Relaxed structures: LiNbSO

A uniaxial stress strained LiNbSO along [100]. Positive strain is tensile. Indices refer to the conventional cell of the ordered crystal (Pmm2). The atoms and the rest of the lattice relaxed, so that the only stress is the imposed one.

LiNbSO (Pmm2), -0.8% uniaxial strain along [100], relaxed in PBE (VASP):
{"group": "Pmm2", "cell": {"a": 3.187, "b": 3.719, "c": 5.166}, "sites": [["Li", "1a", 0, 0, 0.3999], ["Nb", "1d", 0.5, 0.5, 0.7619], ["O", "1c", 0.5, 0, 0.6217], ["S", "1b", 0, 0.5, 0.1092]]}

LiNbSO (Pmm2), -1.6% uniaxial strain along [100], relaxed in PBE (VASP):
{"group": "Pmm2", "cell": {"a": 3.161, "b": 3.722, "c": 5.179}, "sites": [["Li", "1a", 0, 0, 0.399], ["Nb", "1d", 0.5, 0.5, 0.7616], ["O", "1c", 0.5, 0, 0.6223], ["S", "1b", 0, 0.5, 0.1098]]}

LiNbSO (Pmm2), -2.4% uniaxial strain along [100], relaxed in PBE (VASP):
{"group": "Pmm2", "cell": {"a": 3.136, "b": 3.725, "c": 5.191}, "sites": [["Li", "1a", 0, 0, 0.3981], ["Nb", "1d", 0.5, 0.5, 0.7614], ["O", "1c", 0.5, 0, 0.6229], ["S", "1b", 0, 0.5, 0.1104]]}

LiNbSO (Pmm2), -2.4% uniaxial strain along [100], other dimensions held, relaxed in PBE (VASP):
{"group": "Pmm2", "cell": {"a": 3.136, "b": 3.716, "c": 5.153}, "sites": [["Li", "1a", 0, 0, 0.3978], ["Nb", "1d", 0.5, 0.5, 0.7612], ["O", "1c", 0.5, 0, 0.6216], ["S", "1b", 0, 0.5, 0.1122]]}
